Relaxed surfaces of FeCo4Ni2CuB4 (Pm)

Miller indices refer to the conventional cell with roughly a = 5.0 Å, b = 4.2 Å, c = 5.0 Å, beta = 89.8°. A slab's termination, or an adsorbate's site, needn't be the most stable one. Unless it was free, the lattice is the bulk crystal's, which may come from another functional.

A (010) slab (24 B, 24 Co, 6 Cu, 6 Fe and 12 Ni atoms), relaxed in r2SCAN with the first 24 atoms held:
72
Lattice="7.1045 0 0 0.001 7.0665 0 0 0 25.6241" pbc="T T F"
Co 1.753 0.577 11.265
Fe 4.137 1.742 11.265
Cu 6.505 1.774 11.265
Co 1.758 2.976 11.265
Co 5.306 4.11 11.265
Fe 0.585 5.275 11.265
Cu 2.953 5.308 11.265
Co 5.311 6.509 11.265
B 3.539 0.015 12.39
B 3.566 3.522 12.364
B 7.092 3.548 12.39
B 0.014 7.055 12.364
Ni 5.344 0.594 13.362
Co 0.6 1.769 13.362
Ni 2.945 1.78 13.362
Co 5.328 2.963 13.362
Ni 1.792 4.128 13.362
Co 4.153 5.303 13.362
Ni 6.498 5.314 13.362
Co 1.776 6.496 13.362
B 3.539 0.015 14.334
B 7.092 3.548 14.334
B 3.566 3.522 14.359
B 0.014 7.055 14.359
Fe 4.111 1.756 7.019
Fe 0.559 5.29 7.019
Co 1.739 0.573 7.114
Cu 6.563 1.77 7.057
Co 1.74 2.977 7.131
Co 5.292 4.106 7.114
Cu 3.011 5.303 7.057
Co 5.293 6.51 7.131
B 3.527 0.004 8.163
B 7.102 0.003 8.156
B 3.55 3.536 8.156
B 7.08 3.537 8.163
Ni 5.34 0.612 9.188
Co 0.61 1.771 9.171
Ni 2.946 1.781 9.152
Co 5.328 2.942 9.178
Ni 1.789 4.146 9.188
Co 4.163 5.304 9.171
Ni 6.499 5.314 9.152
Co 1.776 6.475 9.178
B 3.541 0.014 10.11
B 3.564 3.525 10.138
B 7.093 3.547 10.11
B 0.012 7.058 10.138
Co 1.759 0.587 15.449
Fe 4.138 1.741 15.449
Cu 6.493 1.769 15.448
Co 5.312 4.12 15.449
Fe 0.587 5.274 15.449
Cu 2.942 5.302 15.448
Co 1.759 2.958 15.455
Co 5.312 6.492 15.455
B 3.53 0.031 16.45
B 3.563 3.508 16.428
B 7.083 3.564 16.45
B 0.012 7.041 16.428
Ni 5.316 0.565 17.603
Co 0.502 1.766 17.607
Ni 2.965 1.783 17.602
Co 5.321 3.004 17.586
Ni 1.764 4.098 17.603
Co 4.055 5.3 17.607
Ni 6.518 5.316 17.602
Co 1.769 6.537 17.586
B 3.534 0.008 18.246
B 7.097 0.008 18.242
B 3.545 3.541 18.242
B 7.086 3.541 18.246

A (110) slab (32 B, 32 Co, 8 Cu, 8 Fe and 16 Ni atoms), relaxed in r2SCAN with the first 40 atoms held:
96
Lattice="8.2504 0 0 2.1335 7.9359 0 0 0 25.9385" pbc="T T F"
B 4.686 0.457 10.497
B 1.628 4.425 10.497
B 0.518 0.378 10.595
B 5.71 4.346 10.595
Co 2.576 0.93 10.807
Ni 6.734 0.937 10.833
Ni 3.676 4.904 10.833
Co 7.768 4.898 10.807
Co 6.721 3.049 11.903
Co 2.58 3.065 11.901
Co 3.662 7.017 11.903
Co 7.772 7.033 11.901
B 4.696 3.564 12.125
B 9.888 7.532 12.125
B 8.734 3.543 12.223
B 5.675 7.511 12.223
Co 0.517 1.437 12.436
Fe 4.629 1.416 12.417
Fe 1.57 5.384 12.417
Co 5.708 5.405 12.436
Ni 2.536 0.904 13.503
Cu 6.668 0.897 13.503
Cu 3.609 4.865 13.503
Ni 7.728 4.872 13.503
B 7.746 2.781 13.713
B 4.687 6.749 13.713
B 3.578 2.702 13.811
B 8.77 6.67 13.811
Ni 1.543 3.261 14.049
Co 5.635 3.254 14.023
Co 2.577 7.222 14.023
Ni 6.735 7.229 14.049
Co 0.447 1.421 15.117
Co 4.588 1.405 15.119
Co 1.53 5.373 15.119
Co 5.639 5.389 15.117
B 2.563 1.92 15.341
B 7.755 5.888 15.341
B 6.601 1.899 15.439
B 3.543 5.867 15.439
Cu 5.737 0.164 7.074
Cu 2.679 4.132 7.074
Ni 1.632 0.173 7.169
Ni 6.824 4.141 7.169
B 2.619 1.99 7.483
B 6.769 2.058 7.464
B 3.711 6.026 7.464
B 7.811 5.958 7.483
Co 4.734 2.533 7.578
Ni 8.873 2.531 7.641
Ni 5.815 6.499 7.641
Co 9.926 6.501 7.578
Co 7.751 0.7 8.637
Co 4.692 4.668 8.637
Co 3.668 0.702 8.669
Co 8.859 4.67 8.669
B 1.638 1.245 8.874
B 6.83 5.213 8.874
B 5.696 1.224 8.955
B 2.638 5.192 8.955
Co 2.661 3.091 9.229
Co 7.853 7.059 9.229
Fe 6.78 3.085 9.257
Fe 3.721 7.053 9.257
Ni 4.677 2.537 10.292
Cu 8.816 2.528 10.297
Cu 5.757 6.496 10.297
Ni 9.869 6.505 10.292
Fe 7.678 3.745 15.62
Co 3.592 3.764 15.649
Fe 4.619 7.713 15.62
Co 8.784 7.732 15.649
Cu 1.466 3.212 16.656
Ni 5.603 3.199 16.722
Ni 2.545 7.167 16.722
Cu 6.658 7.18 16.656
B 5.601 1.121 16.948
B 2.542 5.089 16.948
B 1.437 1.058 17.027
B 6.628 5.026 17.027
Co 3.528 1.61 17.289
Ni 7.68 1.639 17.308
Ni 4.621 5.607 17.308
Co 8.72 5.578 17.289
Co 3.47 3.781 18.32
Co 8.662 7.749 18.32
Co 7.604 3.763 18.374
Co 4.546 7.731 18.374
B 0.415 0.308 18.491
B 4.53 0.313 18.491
B 1.472 4.281 18.491
B 5.607 4.276 18.491
Co 1.571 2.155 18.806
Co 6.763 6.123 18.806
Fe 5.692 2.133 18.903
Fe 2.633 6.101 18.903

A (011) slab (32 B, 32 Co, 8 Cu, 8 Fe and 16 Ni atoms), relaxed in r2SCAN with the first 40 atoms held:
96
Lattice="8.2504 0 0 -2.1317 7.9364 0 0 0 25.9533" pbc="T T F"
B 5.622 2.028 10.539
B 0.431 5.996 10.539
B 1.409 2.095 10.614
B 4.469 6.064 10.614
Co 7.646 1.547 10.827
Co 3.506 1.555 10.813
Co 2.455 5.515 10.827
Co 6.565 5.523 10.813
Ni 2.469 3.41 11.912
Co 6.561 3.385 11.903
Co 1.37 7.354 11.903
Ni 5.529 7.378 11.912
B 0.421 2.857 12.104
B 3.481 6.825 12.104
B 4.504 2.89 12.225
B -0.687 6.858 12.225
Co 1.442 1.034 12.446
Co 4.502 5.002 12.446
Fe 5.555 1.007 12.451
Fe 0.364 4.975 12.451
Ni 3.462 1.587 13.502
Cu 7.594 1.583 13.508
Cu 2.403 5.552 13.508
Ni 6.521 5.555 13.502
B -0.723 3.74 13.83
B 3.489 3.672 13.755
B -1.702 7.64 13.755
B 2.336 7.708 13.83
Co 1.373 3.199 14.029
Co 5.514 3.191 14.043
Co 0.323 7.159 14.043
Co 4.433 7.167 14.029
Co 1.369 1.061 15.119
Ni 5.528 1.086 15.128
Co 4.429 5.03 15.119
Ni 0.337 5.054 15.128
B 3.48 0.533 15.32
B 6.539 4.501 15.32
B 7.562 0.566 15.442
B 2.371 4.534 15.442
Cu 6.694 2.306 7.084
Cu 1.503 6.274 7.084
Ni 2.562 2.296 7.176
Ni 5.621 6.264 7.176
B 7.645 0.396 7.502
B 3.532 0.47 7.486
B 2.454 4.364 7.502
B 6.592 4.439 7.486
Co 0.45 3.906 7.596
Co 4.562 3.929 7.563
Co -0.629 7.897 7.563
Co 3.509 7.874 7.596
Co 0.439 1.776 8.658
Ni 4.61 1.809 8.675
Co 3.498 5.744 8.658
Ni -0.581 5.777 8.675
B 2.573 1.22 8.864
B 5.632 5.188 8.864
B 6.637 1.242 8.968
B 1.446 5.21 8.968
Co 6.653 3.359 9.231
Co 1.462 7.327 9.231
Fe 2.507 3.327 9.286
Fe 5.567 7.295 9.286
Ni 0.411 3.922 10.299
Cu 4.556 3.916 10.295
Cu -0.635 7.884 10.295
Ni 3.47 7.89 10.299
Fe 3.414 2.649 15.664
Co -0.674 2.674 15.657
Fe -1.777 6.617 15.664
Co 2.385 6.642 15.657
Cu 5.457 3.236 16.666
Ni 1.324 3.258 16.714
Cu 0.266 7.204 16.666
Ni 4.383 7.226 16.714
B 6.533 1.354 16.963
B 1.342 5.322 16.963
B 2.345 1.43 17.068
B 5.404 5.398 17.068
Co 0.342 0.859 17.31
Co 4.458 0.858 17.284
Co -0.733 4.826 17.284
Co 3.402 4.827 17.31
Ni 3.364 2.696 18.336
Co 7.457 2.673 18.345
Co 2.265 6.642 18.345
Ni 6.423 6.664 18.336
B 1.369 2.174 18.475
B 5.424 2.156 18.516
B 0.233 6.124 18.516
B 4.428 6.142 18.475
Co 2.455 0.281 18.822
Co 5.514 4.249 18.822
Fe 6.632 0.354 18.909
Fe 1.441 4.322 18.909

A (10-1) slab (16 B, 16 Co, 4 Cu, 4 Fe and 8 Ni atoms, net moment 1.8 μB), relaxed in r2SCAN with the first 18 atoms held:
48
Lattice="4.1946 0 0 0 7.0665 0 0 0 27.1959" pbc="T T F"
B 0.998 0.01 11.243
B 3.197 0.01 11.243
B 0.972 3.518 11.217
B 3.223 3.518 11.217
Fe 2.097 1.79 11.814
Co 0 5.296 11.829
Co 0 0.569 13.005
Ni 0 2.938 13.021
Co 2.097 4.089 12.987
Co 2.097 6.489 12.983
Cu 2.097 1.757 14.182
Ni 0 5.285 14.175
B 0.998 3.543 14.795
B 3.197 3.543 14.795
B 0.972 7.05 14.769
B 3.223 7.05 14.769
Co 0 1.762 15.382
Fe 2.097 5.323 15.366
Cu 2.097 1.77 7.15
Ni 0 5.295 7.196
B 0.902 0.012 7.717
B 3.293 0.012 7.717
B 0.903 3.508 7.725
B 3.291 3.508 7.725
Co 0 1.753 8.246
Fe 2.097 5.303 8.191
Co 2.097 0.555 9.399
Co 2.097 2.973 9.411
Co 0 4.098 9.494
Ni 0 6.468 9.52
Ni 0 1.748 10.619
Cu 2.097 5.294 10.606
Co 2.097 0.569 16.565
Co 2.097 2.946 16.566
Co 0 4.107 16.558
Ni 0 6.467 16.566
Ni 0 1.763 17.713
Cu 2.097 5.295 17.715
B 0.985 0.02 18.286
B 3.21 0.02 18.286
B 0.957 3.53 18.298
B 3.238 3.53 18.298
Co 0 5.341 19.109
Fe 2.097 1.743 19.152
Co 2.097 4.067 19.912
Co 0 0.594 20.028
Ni 0 2.947 19.976
Co 2.097 6.504 19.964

A (11-1) slab (32 B, 32 Co, 8 Cu, 8 Fe and 16 Ni atoms), relaxed in r2SCAN with the first 38 atoms held:
96
Lattice="7.0665 0 0 -0.001 10.9933 0 0 0 24.5261" pbc="T T F"
Fe 1.743 2.128 10.227
Fe 5.275 7.625 10.227
B 3.522 3.337 10.502
B 0.015 3.373 10.499
B 7.055 8.833 10.502
B 3.548 8.87 10.499
Ni 1.781 4.499 10.673
Ni 5.314 9.995 10.673
Co 4.111 1.373 11.119
Co 6.51 1.37 11.123
Co 0.577 6.869 11.119
Co 2.976 6.867 11.123
Co 5.303 3.719 11.594
Co 1.769 9.215 11.594
B 0.015 4.856 11.755
B 3.522 4.859 11.791
B 3.548 10.353 11.755
B 7.055 10.356 11.791
Cu 1.775 0.598 12.035
Cu 5.308 6.094 12.035
Ni 0.595 2.948 12.504
Co 2.964 2.959 12.492
Ni 4.128 8.445 12.504
Co 6.496 8.456 12.492
Fe 1.743 5.329 12.938
Fe 5.275 10.826 12.938
B 7.056 1.041 13.213
B 3.549 1.077 13.21
B 3.522 6.538 13.213
B 0.015 6.574 13.21
Ni 5.315 2.203 13.384
Ni 1.781 7.7 13.384
Co 4.111 4.574 13.83
Co 6.51 4.571 13.833
Co 0.577 10.07 13.83
Co 2.976 10.068 13.833
Co 1.77 1.423 14.305
Co 5.303 6.92 14.305
Ni 4.104 1.973 7.226
Co 6.487 2.035 7.173
Ni 0.57 7.47 7.226
Co 2.954 7.532 7.173
Fe 5.279 4.351 7.46
Fe 1.746 9.847 7.46
B 0.069 0.133 7.851
B 3.466 0.119 7.86
B 3.602 5.629 7.851
B 6.999 5.615 7.86
Ni 1.765 1.28 7.957
Ni 5.298 6.777 7.957
Co 0.535 3.658 8.4
Co 2.979 3.663 8.395
Co 4.068 9.155 8.4
Co 6.512 9.159 8.395
Co 5.305 0.376 8.722
Co 1.771 5.872 8.722
B 0.028 1.592 9.052
B 3.486 1.6 9.085
B 3.561 7.088 9.052
B 7.019 7.096 9.085
Cu 5.306 2.831 9.328
Cu 1.772 8.328 9.328
Ni 4.14 5.218 9.823
Co 6.492 5.237 9.816
Ni 0.606 10.715 9.823
Co 2.958 10.733 9.816
B 3.56 2.535 14.446
B 0.026 8.032 14.446
B 7.046 2.516 14.47
B 3.513 8.013 14.47
Cu 1.769 3.813 14.77
Cu 5.302 9.31 14.77
Co 6.48 0.645 15.125
Co 2.946 6.142 15.125
Ni 4.132 0.669 15.151
Ni 0.598 6.165 15.151
Fe 5.294 3.163 15.708
Fe 1.76 8.659 15.708
B 3.603 4.357 16.23
B 0.069 9.853 16.23
Ni 1.774 0.055 16.272
Ni 5.307 5.551 16.272
Co 0.524 2.356 16.448
Co 4.056 7.853 16.448
Co 2.988 2.365 16.457
B 6.9 4.278 16.534
Co 6.521 7.862 16.457
B 3.367 9.774 16.534
B 6.989 0.428 17.035
Co 1.759 4.623 17.025
B 3.455 5.925 17.035
Co 5.292 10.119 17.025
B 3.597 0.41 17.076
B 0.064 5.907 17.076
Cu 5.292 1.502 17.406
Cu 1.759 6.999 17.406

A (101) slab (16 B, 16 Co, 4 Cu, 4 Fe and 8 Ni atoms, net moment 0.3 μB), relaxed in r2SCAN with the first 18 atoms held:
48
Lattice="4.1946 0 0 0 7.1045 0 0 0 27.1251" pbc="T T F"
Co 0 1.776 11.824
Co 2.097 5.311 11.837
B 0.998 0.014 12.383
B 3.197 0.014 12.383
B 0.972 3.541 12.409
B 3.223 3.541 12.409
Co 2.097 1.754 12.971
Ni 0 5.345 12.989
Fe 2.097 4.138 14.137
Co 0 0.601 14.164
Ni 0 2.946 14.175
Cu 2.097 6.506 14.169
Co 2.097 1.759 15.37
Co 0 5.329 15.357
B 0.998 3.567 15.916
B 3.197 3.567 15.916
B 0.972 7.093 15.942
B 3.223 7.093 15.942
Fe 2.097 4.151 7.138
Cu 2.097 6.549 7.125
Co 0 0.634 7.21
Ni 0 2.983 7.231
Co 2.097 1.772 8.203
Co 0 5.349 8.165
B 0.955 3.547 8.883
B 3.24 3.547 8.883
B 1 7.1 8.866
B 3.195 7.1 8.866
Co 2.097 5.277 9.43
Ni 0 1.769 9.497
Fe 2.097 0.573 10.615
Cu 2.097 2.94 10.627
Co 0 4.169 10.631
Ni 0 6.501 10.625
Ni 0 1.794 16.547
Co 2.097 5.305 16.523
Fe 2.097 0.592 17.643
Cu 2.097 2.96 17.689
Co 0 4.16 17.684
Ni 0 6.511 17.706
Co 2.097 5.208 18.946
Co 0 1.642 18.979
B 0.893 3.51 19.448
B 3.301 3.51 19.448
B 1.169 7.042 19.43
B 3.026 7.042 19.43
Co 2.097 1.859 19.943
Ni 0 5.386 19.931

A (111) slab (32 B, 32 Co, 8 Cu, 8 Fe and 16 Ni atoms, net moment 0.8 μB), relaxed in r2SCAN with the first 40 atoms held:
96
Lattice="7.1045 0 0 0.001 10.9687 0 0 0 24.9577" pbc="T T F"
B 3.566 3.032 10.47
B 7.092 3.029 10.507
B 0.014 8.516 10.47
B 3.541 8.513 10.507
Co 5.328 1.909 10.685
Co 1.776 7.393 10.685
Fe 0.585 5.003 11.103
Cu 2.953 5.023 11.127
Fe 4.138 10.487 11.103
Cu 6.506 10.508 11.127
Ni 1.792 2.659 11.576
Ni 5.345 8.143 11.576
B 3.566 1.506 11.755
B 7.092 1.543 11.759
B 0.014 6.99 11.755
B 3.541 7.027 11.759
Co 1.758 0.313 12.046
Co 5.311 5.797 12.046
Co 4.153 3.416 12.475
Ni 6.498 3.423 12.483
Co 0.601 8.9 12.475
Ni 2.946 8.908 12.483
Co 5.306 1.044 12.914
Co 1.754 6.528 12.914
B 0.014 5.308 13.172
B 3.541 5.305 13.209
B 3.567 10.793 13.172
B 7.093 10.789 13.209
Co 1.776 4.185 13.387
Co 5.329 9.669 13.387
Fe 0.585 1.795 13.805
Cu 2.953 1.815 13.83
Fe 4.138 7.279 13.805
Cu 6.506 7.3 13.83
Ni 5.345 4.935 14.278
Ni 1.793 10.42 14.278
B 0.014 3.782 14.458
B 3.541 3.819 14.461
B 3.567 9.267 14.458
B 7.093 9.303 14.461
Co 4.189 9.87 7.2
Ni 6.522 9.911 7.218
Co 5.288 7.497 7.584
Co 1.74 1.848 7.659
B 0.056 0.709 7.871
B 3.46 0.743 7.859
B 3.684 6.255 7.909
B 6.951 6.284 7.89
Co 5.321 5.069 7.999
Co 1.781 10.491 7.972
Fe 4.098 2.818 8.378
Cu 6.568 2.794 8.372
Fe 0.567 8.215 8.358
Cu 2.951 8.165 8.359
Ni 5.314 0.563 8.717
Ni 1.769 5.957 8.699
B 0.051 4.783 8.847
B 3.452 4.764 8.844
B 3.515 10.235 9.077
B 7.097 10.232 9.086
Co 1.744 3.599 9.301
Co 5.295 9.071 9.326
Co 0.602 1.159 9.801
Ni 2.958 1.169 9.818
Co 4.172 6.639 9.821
Ni 6.511 6.639 9.834
Co 5.293 4.238 10.178
Co 1.75 9.724 10.204
Co 5.298 2.607 14.739
Co 1.753 8.099 14.774
Ni 6.511 0.194 15.145
Co 0.596 5.674 15.147
Ni 2.948 5.697 15.116
Co 4.155 0.167 15.156
Co 1.755 3.269 15.629
Co 5.3 8.736 15.626
B 7.048 2.114 15.835
B 3.59 2.085 15.875
B 3.586 7.551 16.067
B 6.983 7.565 16.157
Co 1.762 0.842 16.272
Co 5.291 6.377 16.256
Fe 0.569 9.521 16.528
Fe 4.124 4.147 16.557
Cu 6.506 4.156 16.617
Cu 3.025 9.526 16.601
Ni 5.354 1.853 16.994
Ni 1.751 7.253 16.96
B 3.652 0.643 17.078
B 6.976 0.607 17.118
B 0.096 6.074 17.054
B 3.401 6.069 17.065
Co 5.307 10.437 17.302
Co 1.757 4.824 17.362
Co 0.654 2.411 17.703
Ni 2.994 2.422 17.726

A (001) slab (24 B, 24 Co, 6 Cu, 6 Fe and 12 Ni atoms, net moment 1.5 μB), relaxed in r2SCAN with the first 28 atoms held:
72
Lattice="4.1946 0 0 0 10.0212 0 0 0 29.1875" pbc="T T F"
Ni 0 0.775 12.098
Cu 2.097 4.131 12.08
Ni 0 5.786 12.098
Cu 2.097 9.141 12.08
Co 2.097 1.612 12.89
Co 0 3.284 12.929
Co 2.097 6.623 12.89
Co 0 8.294 12.929
B 0.998 4.956 13.778
B 3.197 4.956 13.778
B 0.998 9.966 13.778
B 3.197 9.966 13.778
Ni 0 1.613 14.575
Co 2.097 3.307 14.588
Ni 0 6.624 14.575
Co 2.097 8.318 14.588
Fe 2.097 0.795 15.443
Co 0 4.1 15.417
Fe 2.097 5.806 15.443
Co 0 9.111 15.417
B 0.972 2.437 16.246
B 3.223 2.437 16.246
B 0.972 7.447 16.246
B 3.223 7.447 16.246
Ni 0 0.749 17.108
Cu 2.097 4.104 17.09
Ni 0 5.759 17.108
Cu 2.097 9.114 17.09
Cu 2.097 9.224 7.096
Ni 0 0.753 7.242
Co 2.097 1.625 7.943
Co 0 8.348 7.917
Co 0 3.357 7.982
Co 2.097 6.578 7.981
B 0.937 5.01 8.736
B 3.257 5.01 8.736
B 1.009 9.989 8.791
B 3.186 9.989 8.791
Co 2.097 3.386 9.515
Ni 0 6.655 9.535
Ni 0 1.665 9.596
Co 2.097 8.321 9.57
Fe 2.097 0.822 10.445
Co 0 4.115 10.396
Fe 2.097 5.832 10.423
Co 0 9.14 10.412
B 0.963 7.476 11.247
B 3.231 7.476 11.247
B 0.988 2.458 11.258
B 3.206 2.458 11.258
Co 2.097 1.598 17.919
Co 0 3.274 17.942
Co 2.097 6.597 17.902
Co 0 8.253 17.954
B 0.997 4.952 18.822
B 3.197 4.952 18.822
B 0.998 9.919 18.8
B 3.197 9.919 18.8
Ni 0 1.546 19.47
Co 2.097 8.324 19.474
Co 2.097 3.29 19.641
Ni 0 6.59 19.677
Fe 2.097 0.813 20.539
Co 0 4.129 20.501
Fe 2.097 5.67 20.489
Co 0 8.993 20.552
B 0.917 2.437 21.099
B 3.278 2.437 21.099
B 1.195 7.442 21.088
B 3 7.442 21.088
Ni 0 0.85 21.913
Cu 2.097 9.045 22.059

A (100) slab (24 B, 24 Co, 6 Cu, 6 Fe and 12 Ni atoms), relaxed in r2SCAN with the first 24 atoms held:
72
Lattice="4.1946 0 0 0 10.0197 0 0 0 28.3502" pbc="T T F"
B 0.998 0.044 12.081
B 3.197 0.044 12.081
B 0.998 5.054 12.081
B 3.197 5.054 12.081
Co 0 1.688 12.927
Cu 2.097 3.36 12.915
Co 0 6.698 12.927
Cu 2.097 8.37 12.915
Co 2.097 0.863 13.725
Co 2.097 5.873 13.725
Co 0 4.214 13.757
Co 0 9.224 13.757
B 0.972 2.526 14.586
B 3.223 2.526 14.586
B 0.972 7.536 14.586
B 3.223 7.536 14.586
Ni 0 0.859 15.419
Co 2.097 4.184 15.429
Ni 0 5.869 15.419
Co 2.097 9.194 15.429
Fe 2.097 1.731 16.232
Fe 2.097 6.741 16.232
Ni 0 3.396 16.27
Ni 0 8.406 16.27
B 0.845 0.155 7.356
B 3.349 0.155 7.356
B 0.845 5.165 7.356
B 3.349 5.165 7.356
Cu 2.097 3.49 7.766
Cu 2.097 8.5 7.766
Co 0 1.861 7.963
Co 0 6.871 7.963
Co 2.097 0.917 8.667
Co 2.097 5.927 8.667
Co 0 4.106 8.801
Co 0 9.116 8.801
B 1.115 2.541 9.586
B 3.08 2.541 9.586
B 1.115 7.55 9.586
B 3.08 7.55 9.586
Ni 0 0.87 10.387
Co 2.097 4.21 10.441
Ni 0 5.88 10.387
Co 2.097 9.22 10.441
Fe 2.097 1.688 11.241
Ni 0 3.372 11.249
Fe 2.097 6.698 11.241
Ni 0 8.382 11.249
B 1.002 0.069 17.095
B 3.193 0.069 17.095
B 1.002 5.079 17.095
B 3.193 5.079 17.095
Co 0 1.707 17.915
Cu 2.097 3.378 17.927
Co 0 6.717 17.915
Cu 2.097 8.388 17.927
Co 2.097 0.881 18.778
Co 0 4.236 18.774
Co 2.097 5.89 18.778
Co 0 9.246 18.774
B 0.942 2.49 19.573
B 3.253 2.49 19.573
B 0.942 7.5 19.573
B 3.253 7.5 19.573
Co 2.097 4.164 20.402
Co 2.097 9.174 20.402
Ni 0 0.848 20.474
Ni 0 5.858 20.474
Ni 0 3.293 21.147
Ni 0 8.303 21.147
Fe 2.097 1.785 21.299
Fe 2.097 6.794 21.299

A (301) slab (32 B, 32 Co, 8 Cu, 8 Fe and 16 Ni atoms, net moment 1.9 μB), relaxed in r2SCAN with the first 40 atoms held:
96
Lattice="4.1946 0 0 0 15.8683 0 0 0 25.7817" pbc="T T F"
B 0.998 1.624 10.514
B 3.197 1.624 10.514
B 0.972 9.524 10.526
B 3.223 9.524 10.526
Co 0 3.451 10.798
Co 0 6.11 10.788
Co 2.097 11.364 10.802
Fe 2.097 14.043 10.757
Cu 2.097 0.281 11.84
Co 2.097 2.921 11.816
Ni 0 8.205 11.842
Ni 0 10.881 11.849
B 0.972 4.77 12.108
B 3.223 4.77 12.108
B 0.998 12.739 12.096
B 3.197 12.739 12.096
Fe 2.097 9.289 12.339
Co 0 1.357 12.37
Co 2.097 6.61 12.384
Co 0 14.566 12.38
Ni 0 3.452 13.424
Ni 0 6.128 13.431
Cu 2.097 11.395 13.422
Co 2.097 14.035 13.398
B 0.972 0.017 13.69
B 3.223 0.017 13.69
B 0.998 7.985 13.678
B 3.197 7.985 13.678
Fe 2.097 4.536 13.921
Co 2.097 1.856 13.966
Co 0 9.812 13.962
Co 0 12.472 13.952
Ni 0 1.374 15.012
Cu 2.097 6.642 15.004
Co 2.097 9.282 14.979
Ni 0 14.567 15.006
B 0.998 3.232 15.26
B 3.197 3.232 15.26
B 0.972 11.131 15.272
B 3.223 11.131 15.272
Co 2.097 1.357 7.14
Cu 2.097 14.55 7.082
Ni 0 6.647 7.191
Ni 0 9.424 7.192
B 1.227 3.215 7.478
B 2.968 3.215 7.478
B 0.869 11.241 7.49
B 3.326 11.241 7.49
Fe 2.097 7.673 7.585
Co 0 13.055 7.645
Co 2.097 5.084 7.684
Co 0 15.624 7.663
Ni 0 1.926 8.549
Cu 2.097 9.851 8.549
Ni 0 4.444 8.565
Co 2.097 12.397 8.594
B 0.952 6.347 8.933
B 3.242 6.347 8.933
B 1.03 14.264 8.911
B 3.164 14.264 8.911
Co 2.097 0.261 9.183
Co 0 8.236 9.168
Fe 2.097 2.919 9.319
Co 0 10.887 9.316
Co 2.097 7.679 10.195
Cu 2.097 5.059 10.272
Ni 0 13.004 10.274
Ni 0 15.653 10.259
Co 0 5.023 15.515
Co 0 7.694 15.513
Co 2.097 12.932 15.521
Fe 2.097 15.621 15.484
Cu 2.097 1.892 16.453
Ni 0 9.8 16.48
Co 2.097 4.53 16.576
Ni 0 12.46 16.642
B 0.957 6.332 16.834
B 3.238 6.332 16.834
B 1.034 14.29 16.83
B 3.161 14.29 16.83
Co 0 0.305 17.191
Co 2.097 8.187 17.193
Co 0 2.894 17.279
Fe 2.097 10.818 17.253
Ni 0 5.072 18.118
Co 2.097 15.604 18.075
Ni 0 7.588 18.183
Cu 2.097 12.986 18.226
B 1.176 1.564 18.322
B 3.019 1.564 18.322
B 0.895 9.396 18.306
B 3.3 9.396 18.306
Co 2.097 3.352 18.593
Co 0 11.197 18.604
Co 0 14.162 18.598
Fe 2.097 6.151 18.693

A (10-3) slab (32 B, 32 Co, 8 Cu, 8 Fe and 16 Ni atoms, net moment 1.4 μB), relaxed in r2SCAN with the first 40 atoms held:
96
Lattice="4.1946 0 0 0 15.8191 0 0 0 25.7825" pbc="T T F"
B 0.998 1.565 10.54
B 3.197 1.565 10.54
B 0.972 9.463 10.505
B 3.223 9.463 10.505
Ni 0 3.4 10.768
Co 0 6.026 10.778
Cu 2.097 11.312 10.777
Co 2.097 13.932 10.757
Co 2.097 0.258 11.83
Fe 2.097 2.899 11.85
Ni 0 8.135 11.857
Co 0 10.777 11.851
B 0.972 4.711 12.092
B 3.223 4.711 12.092
B 0.998 12.632 12.126
B 3.197 12.632 12.126
Co 2.097 9.179 12.343
Co 0 1.273 12.365
Cu 2.097 6.559 12.364
Ni 0 14.467 12.354
Ni 0 3.382 13.444
Co 0 6.025 13.438
Co 2.097 11.325 13.417
Fe 2.097 13.965 13.436
B 0.998 7.879 13.713
B 3.197 7.879 13.713
B 0.972 15.777 13.679
B 3.223 15.777 13.679
Co 2.097 4.426 13.93
Ni 0 9.714 13.941
Cu 2.097 1.806 13.951
Co 0 12.34 13.952
Co 0 1.272 15.025
Co 2.097 6.572 15.004
Fe 2.097 9.213 15.023
Ni 0 14.449 15.03
B 0.998 3.126 15.3
B 3.197 3.126 15.3
B 0.972 11.024 15.265
B 3.223 11.024 15.265
Fe 2.097 1.579 7.07
Co 0 9.247 7.098
Ni 0 6.593 7.228
Co 2.097 14.535 7.204
B 0.87 11.059 7.444
B 3.324 11.059 7.444
B 0.911 3.21 7.503
B 3.284 3.21 7.503
Cu 2.097 4.988 7.503
Co 2.097 7.634 7.633
Ni 0 12.933 7.619
Co 0 15.494 7.589
Ni 0 1.784 8.642
Co 2.097 9.814 8.561
Fe 2.097 12.326 8.562
Co 0 4.512 8.676
B 1.036 6.324 8.94
B 3.159 6.324 8.94
B 0.973 14.179 8.956
B 3.222 14.179 8.956
Cu 2.097 0.282 9.158
Co 2.097 2.882 9.209
Ni 0 8.166 9.195
Co 0 10.773 9.289
Co 2.097 5.027 10.252
Fe 2.097 7.664 10.273
Ni 0 12.878 10.292
Co 0 15.526 10.259
Ni 0 4.941 15.519
Co 0 7.592 15.543
Cu 2.097 12.848 15.537
Co 2.097 15.492 15.525
Co 2.097 1.803 16.452
Ni 0 9.721 16.508
Fe 2.097 4.45 16.646
Co 0 12.35 16.632
B 0.948 6.303 16.837
B 3.247 6.303 16.837
B 1.027 14.233 16.878
B 3.168 14.233 16.878
Co 0 2.806 17.25
Cu 2.097 8.171 17.201
Ni 0 0.266 17.256
Co 2.097 10.692 17.269
Ni 0 4.985 18.125
Co 2.097 12.834 18.129
B 1.213 1.545 18.264
B 2.981 1.545 18.264
Co 0 7.576 18.282
B 0.881 9.45 18.348
B 3.314 9.45 18.348
Fe 2.097 15.44 18.308
Co 2.097 6.049 18.492
Ni 0 11.241 18.598
Co 0 13.943 18.609
Cu 2.097 3.389 18.739
